Relaxed structures from a DFT study of these cases:
- a Ga vacancy with added H near the interface of amorphous Al2O3 on amorphous InGa3Zn2O8
- a Ga vacancy near the interface of amorphous Al2O3 on amorphous InGa3Zn2O8

They can include metastable forms and reference structures, such as a clean host or a free molecule. Learned potentials proposed many of the starting structures, and made any amorphous part.

A periodic cell (Al52Ga29HIn10O158Zn20), relaxed in r2SCAN:
270
Lattice="11 0 0 0 11 0 0 0 25.3497" pbc="T T T"
Ga 8.361 3.901 0.225
O 7.856 9.37 0.226
O 0.273 9.899 0.276
In 2.504 3.896 0.417
Zn 7.551 0.332 0.725
Zn 3.588 0.692 0.69
O 5.608 7.17 0.724
Ga 9.57 9.086 0.935
Ga 5.532 5.227 0.977
Ga 3.398 7.322 1.026
O 5.763 3.199 1.215
O 3.669 5.457 1.166
O 8.909 5.467 1.169
O 1.486 7.717 1.208
In 10.947 6.181 1.253
O 8.972 2.831 1.616
O 2.966 2.304 1.691
Zn 10.921 2.872 1.693
O 3.257 10.116 1.73
O 0.331 0.985 1.752
Zn 1.409 9.709 1.908
O 8.956 10.553 2.133
O 6.253 0.365 2.185
O 0.743 4.478 2.349
O 9.837 7.789 2.337
Ga 6.013 2.106 2.634
O 5.979 5.521 2.821
Zn 8.269 6.406 2.791
O 3.9 7.822 2.783
O 7.223 8.008 3.12
Ga 10.255 0.382 3.156
Zn 8.684 3.684 3.286
Ga 5.585 7.301 3.352
Ga 2.791 2.035 3.476
Ga 3.797 9.888 3.455
In 7.253 10.025 3.484
O 0.336 9.829 3.599
O 4.623 2.546 3.889
O 7.261 2.469 3.944
Zn 4.746 4.578 3.916
O 0.932 6.735 3.906
Ga 10.671 8.07 3.976
O 2.791 0.362 4.133
Ga 1.243 4.834 4.1
O 9.985 1.872 4.264
O 8.707 5.246 4.331
Zn 2.779 7.155 4.358
O 5.371 9.801 4.387
O 1.723 2.976 4.594
O 3.09 5.226 4.698
O 8.639 10.702 4.918
O 2.905 8.95 5.032
Zn 1.535 10.362 5.146
Ga 8.287 1.541 5.217
O 5.094 7.269 5.176
Ga 5.467 2.476 5.596
O 5.905 4.285 5.631
O 9.954 7.972 5.637
Zn 10.724 2.885 5.83
O 0.496 4.715 5.855
Ga 4.571 8.924 5.976
O 6.64 1.177 6.143
In 7.828 4.999 6.256
Zn 4.801 5.863 6.388
O 8.761 2.883 6.499
In 2.406 3.895 6.587
Zn 10.73 6.347 6.616
In 9.103 9.588 6.691
O 0.436 10.268 6.672
O 4.036 2.503 6.773
O 4.5 10.521 6.981
O 7.039 9.208 7.142
O 0.932 2.418 7.402
Ga 6.273 10.852 7.449
O 1.339 7.075 7.455
O 9.201 5.75 7.575
O 6.338 6.084 7.611
O 3.643 5.156 7.746
Zn 1.45 0.548 7.79
O 4.134 8.142 7.791
Ga 0.812 8.744 7.798
O 8.826 0.252 8.078
Ga 4.433 2.01 8.5
In 8.025 2.234 8.468
O 10.067 8.808 8.503
O 6.119 1.257 8.72
Zn 2.891 6.757 8.747
In 6.103 7.906 8.669
Ga 3.814 9.906 8.688
O 1.959 9.71 8.803
O 3.146 0.823 8.926
Ga 5.453 4.896 8.942
O 7.133 4.057 9.028
Ga 0.353 2.76 9.172
Zn 8.844 5.061 9.33
O 9.627 3.204 9.537
O 5.496 9.835 9.541
O 0.228 0.913 9.698
O 4.502 3.389 9.701
O 1.566 4.013 9.682
Ga 9.592 10.94 9.77
O 4.887 6.396 9.89
O 7.686 7.879 10.049
Ga 9.555 7.974 10.047
Zn 1.895 0.147 10.406
O 1.838 7.211 10.471
Zn 6.289 0.316 10.612
O 8.219 0.988 10.563
O 9.89 6.26 10.586
Ga 3.022 3.457 10.809
H 7.177 7.66 10.9
O 9.959 9.552 11.021
In 0.91 5.474 11.222
O 3.029 9.885 11.262
O 2.438 1.83 11.496
In 9.218 2.505 11.682
O 3.089 4.949 11.827
Zn 4.558 6.3 11.804
Ga 2.28 8.344 11.896
O 5.317 1.202 12.05
O 0.077 3.527 11.983
O 8.363 4.387 12.163
Zn 8.36 6.247 12.191
O 6.408 7.019 12.167
Zn 3.714 0.255 12.491
Ga 1.126 1.641 12.83
O 10.346 1.083 12.873
O 3.619 7.585 12.919
Ga 10.027 9.246 12.885
O 8.662 7.964 12.985
O 0.739 8.403 13.088
O 0.436 5.735 13.309
Ga 6.099 2.122 13.413
O 2.015 0.12 13.477
Ga 6.821 8.3 13.511
O 7.997 2.119 13.575
O 6.143 3.948 13.746
Al 0.115 4.077 13.706
O 6.606 10.088 13.672
Al 8.001 4.016 13.863
O 1.312 2.879 14.132
Al 0.682 7.097 14.369
O 9.764 10.086 14.482
Ga 9.489 0.989 14.647
O 9.636 3.879 14.616
O 7.697 5.628 14.703
Al 3.805 7.451 14.717
O 4.184 5.681 14.897
O 5.815 7.523 14.922
Al 5.882 5.346 14.971
O 5.515 1.432 15.057
O 3.364 9.269 15.069
Al 2.022 10.465 15.096
Al 6.507 10.896 15.215
O 2.131 6.794 15.254
O 10.319 7.309 15.452
O 3.24 3.391 15.699
Al 2.708 5.107 15.8
O 8.072 0.433 15.88
Al 1.588 2.533 15.889
Al 8.686 6.57 15.914
O 10.601 1.855 15.989
O 8.228 8.337 16.048
Al 9.948 9.027 15.98
O 0.724 9.656 16.038
O 2.348 0.909 16.052
Al 4.783 2.728 16.152
O 0.856 4.271 16.199
Al 9.961 3.57 16.427
O 5.886 4.134 16.385
O 5.779 9.818 16.385
Al 6.49 8.124 16.644
Al 4.124 9.398 16.659
O 8.174 2.905 16.956
O 9.138 5.162 16.951
O 7.008 6.386 17.123
O 4.298 7.71 17.055
Al 7.382 4.488 17.3
Al 8.066 1.241 17.46
O 2.75 5.355 17.58
O 4.446 1.922 17.657
O 3.018 10.188 17.68
O 1.662 2.498 17.841
Al 1.251 9.622 17.75
Al 2.815 1.022 17.922
Al 3.05 7.006 18.102
O 10.287 9.1 18.098
Al 1.307 4.35 18.157
O 1.546 7.956 18.216
O 6.649 0.611 18.324
O 10.412 3.443 18.265
O 6.888 8.547 18.393
O 9.447 0.795 18.494
Al 0.036 1.782 18.538
O 0.993 0.166 18.614
O 0.245 5.726 18.625
Al 9.565 5.026 18.931
Al 7.376 6.874 18.876
Al 10.882 7.44 18.905
O 7.606 4.776 19.063
O 9.125 6.876 19.085
Al 5.261 1.563 19.202
Al 6.493 10.064 19.313
Al 9.554 10.226 19.339
O 3.525 0.945 19.68
O 4.87 9.358 19.731
O 3.594 6.824 19.766
O 1.979 4.244 20.006
O 6.062 2.928 20.129
O 6.097 6.469 20.066
O 8.046 9.998 20.219
O 0.557 1.864 20.278
Al 1.078 0.127 20.487
Al 6.282 4.719 20.474
O 5.841 0.477 20.632
O 2.233 9.742 20.618
O 9.848 4.711 20.683
Al 3.038 5.478 20.735
O 0.294 7.5 20.653
Al 5.004 7.806 20.652
Al 3.905 10.506 20.693
O 10.531 10.284 20.783
Al 1.408 3.045 21.195
O 4.462 4.622 21.374
Al 6.652 1.847 21.478
Al 0.125 5.803 21.518
Al 1.846 8.163 21.54
O 6.344 8.524 21.702
O 1.891 6.257 21.848
O 3.691 8.165 21.916
Al 7.697 9.56 21.904
O 8.334 2.336 21.988
O 7.273 4.881 22.025
Al 8.941 4.184 22.14
O 2.771 2.448 22.235
O 1.102 0.365 22.294
O 0.525 3.997 22.375
O 4.015 10.935 22.504
Al 4.21 3.406 22.645
Al 10.717 10.163 22.605
O 9.186 9.053 22.735
O 5.704 2.47 22.848
O 9.898 6.055 22.77
O 7.196 0.074 22.88
Al 2.569 0.832 23.047
O 0.902 8.797 23.042
Al 6.662 5.755 23.447
Al 8.513 1.332 23.471
O 5.083 6.383 23.457
Al 4.29 7.908 23.52
Al 9.328 7.471 23.561
Al 5.466 10.809 23.554
O 10.026 0.475 23.883
O 9.324 3.796 23.937
Al 0.092 3.987 24.054
O 7.659 7.098 24.055
O 5.454 9.142 24.172
O 4.09 3.5 24.413
O 2.154 0.579 24.707
O 2.95 8.004 24.66
Al 5.753 2.618 24.769
O 6.684 4.564 24.826
Al 1.118 8.38 24.797
O 5.169 0.882 24.919
O 7.583 1.923 24.873
O 0.963 5.182 25.002
O 10.329 7.702 25.009
O 0.551 2.614 25.08
Al 6.657 8.185 25.081
Al 0.438 0.762 25.23

A periodic cell (Al52Ga29HIn10O158Zn20), relaxed in r2SCAN:
270
Lattice="11 0 0 0 11 0 0 0 25.3497" pbc="T T T"
Ga 8.37 3.869 0.228
O 7.882 9.36 0.239
O 0.3 9.9 0.294
In 2.517 3.887 0.426
Zn 7.601 0.324 0.714
Zn 3.621 0.662 0.694
O 5.621 7.17 0.74
Ga 9.6 9.073 0.94
Ga 5.545 5.213 0.962
Ga 3.429 7.318 1.025
O 8.95 5.434 1.144
O 5.791 3.173 1.211
O 3.686 5.448 1.17
O 1.515 7.713 1.213
In 10.98 6.171 1.251
O 8.983 2.784 1.612
O 2.993 2.282 1.675
Zn 10.928 2.862 1.705
O 3.303 10.089 1.739
O 0.373 0.981 1.779
Zn 1.451 9.696 1.918
O 8.997 10.537 2.141
O 6.277 0.307 2.15
O 0.78 4.458 2.334
O 9.864 7.765 2.333
Ga 6.026 2.044 2.604
O 6.002 5.479 2.803
Zn 8.298 6.358 2.763
O 3.93 7.801 2.793
O 7.258 7.962 3.106
Ga 10.299 0.354 3.171
Zn 8.684 3.59 3.298
Ga 5.618 7.256 3.331
Ga 2.801 1.982 3.449
Ga 3.844 9.844 3.468
In 7.29 9.982 3.459
O 0.377 9.8 3.608
O 7.26 2.363 3.947
O 4.637 2.475 3.851
Zn 4.76 4.501 3.863
O 0.975 6.707 3.888
Ga 10.712 8.039 3.964
O 2.823 0.319 4.128
Ga 1.274 4.809 4.085
O 9.987 1.829 4.285
O 8.708 5.179 4.287
Zn 2.81 7.134 4.367
O 5.424 9.778 4.397
O 1.747 2.945 4.562
O 3.134 5.199 4.681
O 8.663 10.624 4.931
O 2.979 8.915 5.058
Ga 8.293 1.454 5.237
O 5.162 7.227 5.168
Zn 1.594 10.315 5.161
Ga 5.491 2.373 5.551
O 5.889 4.195 5.58
O 9.995 7.909 5.617
O 0.513 4.676 5.832
Zn 10.677 2.885 5.858
Ga 4.67 8.882 5.998
O 6.659 1.098 6.175
In 7.786 4.953 6.181
Zn 4.773 5.794 6.312
O 8.741 2.831 6.489
In 2.406 3.787 6.537
Zn 10.75 6.3 6.626
O 4.026 2.391 6.697
In 9.078 9.48 6.686
O 0.496 10.222 6.679
O 4.553 10.471 7.026
O 7.025 9.079 7.165
O 0.912 2.386 7.412
O 1.407 7.016 7.398
O 9.184 5.666 7.469
O 6.293 5.978 7.546
Ga 6.347 10.756 7.522
O 3.633 5.063 7.665
Zn 1.425 0.503 7.811
O 4.183 8.082 7.787
Ga 0.852 8.681 7.779
O 8.72 0.168 8.093
Ga 4.416 1.882 8.409
O 10.091 8.693 8.391
In 7.993 2.217 8.453
O 6.106 1.202 8.731
Zn 2.966 6.686 8.709
Ga 3.837 9.817 8.7
In 6.105 7.763 8.792
O 3.111 0.746 8.92
Ga 5.402 4.807 8.889
O 1.981 9.582 8.865
O 7.096 4.022 9.039
Ga 0.317 2.712 9.184
Zn 8.747 5.135 9.278
O 9.599 3.202 9.487
O 4.46 3.268 9.607
O 5.548 9.763 9.552
O 0.195 0.842 9.681
O 1.588 3.918 9.725
O 4.749 6.266 9.816
Ga 9.5 10.963 9.798
O 7.741 7.215 9.931
Ga 9.463 7.864 9.894
O 10.088 6.205 10.281
Zn 1.881 0.05 10.408
O 1.993 7.037 10.427
Zn 6.249 0.303 10.615
O 8.159 1.058 10.566
Ga 3.026 3.268 10.752
O 9.649 9.471 10.895
H 3.767 5.451 11.016
In 0.804 5.442 11.101
O 3.077 9.816 11.271
O 2.37 1.742 11.525
In 9.101 2.643 11.65
O 3.422 4.822 11.715
Zn 7.626 6.368 11.74
Ga 2.265 8.269 11.788
O 10.957 3.582 11.931
O 5.248 1.147 12.045
O 8.221 4.569 12.09
O 5.891 6.93 12.477
Zn 3.681 0.159 12.556
O 0.539 8.343 12.737
Ga 9.81 9.054 12.744
O 10.25 1.158 12.813
Ga 1.051 1.558 12.861
O 8.37 7.896 12.885
Zn 4.759 5.441 13.051
O 0.804 5.626 13.212
O 2.88 7.508 13.325
Ga 6.056 2.118 13.36
O 1.96 0.064 13.518
O 5.982 3.937 13.523
Ga 6.635 8.304 13.516
O 7.953 2.256 13.58
Al 0.093 4.111 13.64
O 6.448 10.102 13.722
Al 7.839 4.185 13.791
O 1.253 2.872 14.087
Al 1.037 7.131 14.053
O 9.71 10.059 14.302
Ga 9.419 0.994 14.56
O 9.584 4.173 14.56
O 7.526 5.657 14.802
O 4.229 5.798 14.984
O 10.453 7.306 14.999
Al 3.602 7.556 15.005
O 5.481 1.501 15.052
O 5.872 7.687 15.143
O 3.412 9.393 15.167
Al 2.024 10.508 15.175
Al 6.422 10.957 15.24
O 2.011 6.775 15.504
Al 8.968 6.458 15.572
O 3.202 3.454 15.65
Al 5.897 5.874 15.656
Al 10.06 8.952 15.657
O 8.04 0.443 15.833
O 10.511 1.93 15.864
Al 1.532 2.572 15.86
Al 2.59 5.115 15.886
O 2.289 0.974 16.074
Al 4.752 2.809 16.142
O 8.468 8.177 16.082
O 0.68 9.67 16.059
O 0.816 4.282 16.199
Al 9.929 3.629 16.38
O 5.857 4.193 16.459
O 5.826 9.878 16.504
Al 6.776 8.291 16.684
Al 4.159 9.434 16.789
O 8.18 2.937 16.917
O 9.101 5.254 16.913
O 4.076 7.701 16.984
O 6.745 6.433 17.207
Al 7.408 4.491 17.315
Al 8.084 1.266 17.426
O 4.412 1.96 17.636
O 2.731 5.309 17.655
O 2.958 10.225 17.699
Al 1.167 9.636 17.825
Al 2.767 1.058 17.936
O 1.615 2.54 17.855
Al 2.944 6.992 18.134
Al 1.26 4.359 18.219
O 6.667 0.676 18.326
O 10.372 3.487 18.255
O 1.505 7.974 18.283
O 10.352 9.138 18.317
O 7.007 8.619 18.429
O 9.447 0.838 18.492
O 0.984 0.23 18.648
Al 0.013 1.835 18.594
O 0.222 5.762 18.654
Al 7.358 6.893 18.905
Al 9.557 5.066 18.982
Al 10.843 7.481 18.994
O 7.614 4.803 19.064
Al 5.248 1.609 19.18
O 9.096 6.881 19.154
Al 6.512 10.132 19.35
Al 9.559 10.292 19.404
O 3.52 0.985 19.678
O 4.876 9.384 19.68
O 3.589 6.845 19.768
O 1.964 4.272 20.047
O 6.061 2.957 20.125
O 6.093 6.497 20.095
O 0.542 1.911 20.321
O 8.049 10.091 20.273
Al 1.077 0.169 20.524
Al 6.269 4.743 20.492
O 5.824 0.505 20.616
Al 5.003 7.847 20.649
O 2.228 9.773 20.631
O 9.868 4.704 20.715
O 0.285 7.5 20.733
Al 3.91 10.531 20.674
Al 3.045 5.504 20.754
O 10.52 10.368 20.855
Al 1.427 3.064 21.236
O 4.47 4.64 21.378
Al 6.653 1.865 21.467
Al 0.147 5.796 21.571
Al 1.851 8.188 21.564
O 6.338 8.577 21.692
O 1.916 6.278 21.885
O 3.702 8.195 21.916
Al 7.712 9.575 21.931
O 8.336 2.343 21.978
O 7.277 4.892 22.031
Al 8.94 4.188 22.153
O 1.124 0.402 22.328
O 2.797 2.462 22.253
O 0.562 4.023 22.412
O 4.034 10.943 22.495
Al 10.73 10.193 22.645
Al 4.227 3.429 22.657
O 5.718 2.489 22.845
O 9.898 6.035 22.811
O 9.199 9.055 22.758
O 7.206 0.088 22.893
Al 2.602 0.843 23.066
O 0.924 8.831 23.066
Al 8.529 1.354 23.469
Al 6.67 5.763 23.457
O 5.092 6.384 23.463
Al 4.306 7.912 23.516
Al 5.481 10.802 23.548
Al 9.338 7.471 23.576
O 10.033 0.486 23.912
O 9.336 3.751 23.936
Al 0.099 3.983 24.076
O 7.667 7.104 24.066
O 5.468 9.143 24.183
O 4.112 3.511 24.424
O 2.179 0.574 24.723
O 2.971 8.003 24.662
Al 5.762 2.609 24.765
O 6.7 4.565 24.83
Al 1.144 8.387 24.807
O 5.175 0.882 24.902
O 7.591 1.925 24.874
O 0.984 5.179 25.006
O 10.355 7.703 25.015
O 0.569 2.611 25.099
Al 6.668 8.188 25.095
Al 0.467 0.761 25.251

A periodic cell (Al52Ga29HIn10O158Zn20), relaxed in r2SCAN:
270
Lattice="11 0 0 0 11 0 0 0 25.3497" pbc="T T T"
Ga 8.376 3.876 0.231
O 7.886 9.356 0.247
O 0.303 9.893 0.295
In 2.52 3.882 0.438
Zn 7.604 0.325 0.71
Zn 3.614 0.65 0.687
O 5.617 7.17 0.748
Ga 5.544 5.207 0.98
Ga 3.432 7.319 1.037
Ga 9.606 9.06 0.952
O 5.787 3.164 1.221
O 3.687 5.447 1.174
O 8.955 5.44 1.15
In 10.987 6.16 1.248
O 1.515 7.704 1.214
O 8.998 2.788 1.607
O 3 2.272 1.683
Zn 10.943 2.861 1.708
O 3.315 10.075 1.742
O 0.379 0.977 1.775
Zn 1.462 9.682 1.92
O 6.29 0.305 2.149
O 9.015 10.528 2.146
O 0.799 4.46 2.351
O 9.887 7.754 2.351
Ga 6.034 2.039 2.622
O 6.005 5.471 2.817
Zn 8.316 6.344 2.782
O 3.939 7.791 2.813
O 7.277 7.951 3.106
Ga 10.32 0.343 3.175
Zn 8.702 3.565 3.309
Ga 5.635 7.251 3.337
Ga 2.82 1.984 3.464
Ga 3.864 9.83 3.475
In 7.316 9.977 3.452
O 0.399 9.789 3.618
O 4.654 2.464 3.886
Zn 4.794 4.492 3.915
O 1.015 6.704 3.92
O 7.284 2.34 3.951
Ga 10.739 8.025 3.984
O 2.847 0.313 4.126
Ga 1.31 4.808 4.109
O 9.994 1.815 4.284
O 8.723 5.158 4.3
Zn 2.843 7.138 4.423
O 5.457 9.762 4.385
O 1.773 2.954 4.579
O 3.171 5.205 4.749
O 8.669 10.609 4.951
O 3.04 8.919 5.091
O 5.21 7.212 5.188
Zn 1.634 10.303 5.165
Ga 8.294 1.439 5.259
Ga 5.478 2.353 5.61
O 5.906 4.173 5.614
O 10.037 7.891 5.651
Zn 10.717 2.852 5.833
O 0.536 4.667 5.858
Ga 4.774 8.891 6.02
O 6.68 1.114 6.238
In 7.812 4.926 6.198
Zn 4.794 5.8 6.35
O 8.774 2.814 6.508
In 2.401 3.807 6.625
Zn 10.782 6.272 6.681
In 9.059 9.431 6.694
O 0.531 10.223 6.675
O 4.02 2.411 6.761
O 4.622 10.483 7.029
O 7 9.034 7.127
O 0.901 2.346 7.388
O 1.432 7.007 7.441
O 9.199 5.652 7.502
O 6.331 5.962 7.558
Ga 6.413 10.744 7.632
O 3.673 5.091 7.724
Zn 1.483 0.499 7.8
O 4.241 8.082 7.802
Ga 0.883 8.687 7.761
O 8.597 0.088 8.117
O 10.136 8.77 8.447
Ga 4.421 1.907 8.482
In 7.976 2.218 8.456
Ga 3.888 9.82 8.675
O 6.108 1.244 8.793
Zn 3.026 6.724 8.806
In 6.192 7.757 8.829
O 3.142 0.716 8.935
O 2.038 9.55 8.851
Ga 5.382 4.826 8.968
O 7.09 4.047 9.068
Ga 0.268 2.647 9.165
Zn 8.781 5.139 9.337
O 9.558 3.155 9.519
O 5.626 9.792 9.518
O 0.153 0.77 9.622
O 1.545 3.85 9.634
O 4.436 3.296 9.689
O 4.843 6.352 9.843
Ga 9.493 10.865 9.795
O 7.911 7.218 9.897
Ga 9.658 7.825 9.948
O 10.229 6.142 10.298
Zn 1.828 10.92 10.384
O 1.981 7.055 10.471
O 8.172 0.957 10.596
Zn 6.249 0.302 10.686
Ga 2.939 3.219 10.76
O 9.852 9.431 10.99
In 0.946 5.344 11.17
O 3.057 9.761 11.325
O 2.244 1.636 11.428
In 9.021 2.59 11.68
Zn 7.79 6.482 11.755
Ga 2.427 8.147 11.885
O 5.129 1.187 12.011
O 10.942 3.424 11.963
O 2.845 4.536 11.975
O 8.258 4.664 12.058
H 5.19 7.419 12.218
O 6.159 7.552 12.15
Zn 3.546 0.227 12.501
Ga 0.947 1.637 12.788
O 10.146 1.111 12.942
Ga 9.997 9.112 12.868
Zn 4.206 5.248 13.049
O 3.636 7.33 13.023
O 8.585 7.903 13.017
O 0.753 8.331 12.997
Ga 5.887 2.272 13.263
O 0.471 5.659 13.26
O 7.733 2.394 13.404
O 5.811 4.12 13.4
O 1.839 0.12 13.481
Ga 6.876 8.493 13.58
Al 10.983 4.053 13.656
Al 7.772 4.229 13.71
O 6.653 10.267 13.683
O 1.18 2.857 14.119
Al 0.707 7.047 14.249
O 9.814 9.995 14.499
O 9.487 3.989 14.579
Ga 9.595 0.876 14.724
O 7.53 5.705 14.728
Al 3.746 7.557 14.837
O 5.466 1.587 14.997
O 4.232 5.772 15.043
O 5.837 7.709 15.019
O 3.38 9.383 15.026
Al 1.994 10.528 15.1
Al 6.472 0.092 15.189
O 2.098 6.806 15.24
O 10.391 7.292 15.373
O 3.189 3.479 15.632
Al 5.914 5.847 15.566
Al 8.8 6.547 15.706
O 8.079 0.519 15.845
Al 1.539 2.582 15.861
Al 2.602 5.156 15.85
O 2.334 0.978 16.039
O 10.582 1.896 16.021
Al 10.046 8.982 16.01
Al 4.74 2.833 16.119
O 8.323 8.274 16.072
O 0.76 9.679 16.077
O 0.809 4.322 16.186
Al 9.896 3.62 16.389
O 5.888 4.183 16.397
O 5.799 9.95 16.376
Al 4.137 9.494 16.637
Al 6.634 8.326 16.654
O 9.037 5.235 16.911
O 4.112 7.774 16.945
O 8.174 2.926 16.993
O 6.731 6.452 17.129
Al 7.377 4.463 17.331
Al 8.07 1.267 17.468
O 4.434 2.007 17.629
O 2.7 5.399 17.606
O 3.033 10.261 17.675
O 1.641 2.56 17.83
Al 1.287 9.677 17.784
Al 2.807 1.094 17.905
Al 2.989 7.06 18.117
O 10.265 9.134 18.088
O 10.382 3.508 18.245
Al 1.243 4.395 18.178
O 6.642 0.659 18.314
O 1.51 8.013 18.262
O 6.908 8.629 18.393
O 9.445 0.825 18.494
Al 0.02 1.837 18.526
O 0.989 0.221 18.612
O 0.195 5.79 18.596
Al 9.538 5.095 18.948
Al 7.32 6.913 18.865
Al 10.838 7.49 18.934
O 7.579 4.849 19.055
O 9.069 6.926 19.078
Al 5.255 1.626 19.18
Al 9.548 10.259 19.344
Al 6.485 10.133 19.356
O 3.533 1.004 19.658
O 4.863 9.401 19.721
O 3.581 6.867 19.76
O 1.948 4.292 20.011
O 6.067 2.981 20.115
O 6.076 6.521 20.083
O 8.047 10.047 20.235
O 0.543 1.91 20.269
Al 1.065 0.173 20.488
Al 6.255 4.771 20.499
O 5.845 0.531 20.615
O 2.226 9.785 20.607
O 9.844 4.747 20.68
Al 3.025 5.519 20.737
O 0.268 7.536 20.674
Al 4.993 7.862 20.668
Al 3.895 10.553 20.673
O 10.53 10.316 20.784
Al 1.402 3.079 21.197
O 4.45 4.653 21.368
Al 6.657 1.897 21.466
Al 0.121 5.837 21.526
Al 1.838 8.191 21.541
O 6.33 8.583 21.707
O 1.885 6.285 21.86
O 3.682 8.193 21.924
Al 7.707 9.578 21.915
O 8.34 2.361 21.98
O 7.273 4.907 22.032
O 2.771 2.479 22.235
Al 8.955 4.227 22.151
O 1.102 0.404 22.291
O 0.512 4.014 22.379
O 4.023 10.962 22.484
Al 10.723 10.182 22.61
Al 4.209 3.438 22.652
O 9.196 9.059 22.738
O 5.709 2.507 22.839
O 9.88 6.057 22.778
O 7.207 0.088 22.883
Al 2.577 0.854 23.045
O 0.917 8.829 23.051
Al 8.526 1.352 23.461
Al 6.665 5.765 23.468
O 5.087 6.387 23.462
Al 4.297 7.913 23.521
Al 5.475 10.804 23.538
Al 9.329 7.48 23.573
O 10.033 0.477 23.892
O 9.335 3.784 23.94
Al 0.104 3.971 24.063
O 7.662 7.108 24.072
O 5.46 9.148 24.188
O 4.1 3.507 24.421
O 2.171 0.568 24.704
O 2.966 8.005 24.669
Al 5.758 2.612 24.767
O 6.695 4.565 24.841
Al 1.142 8.386 24.801
O 5.17 0.884 24.894
O 7.593 1.926 24.868
O 0.987 5.165 24.999
O 10.354 7.699 25.01
O 0.564 2.6 25.091
Al 6.661 8.193 25.102
Al 0.462 0.751 25.247
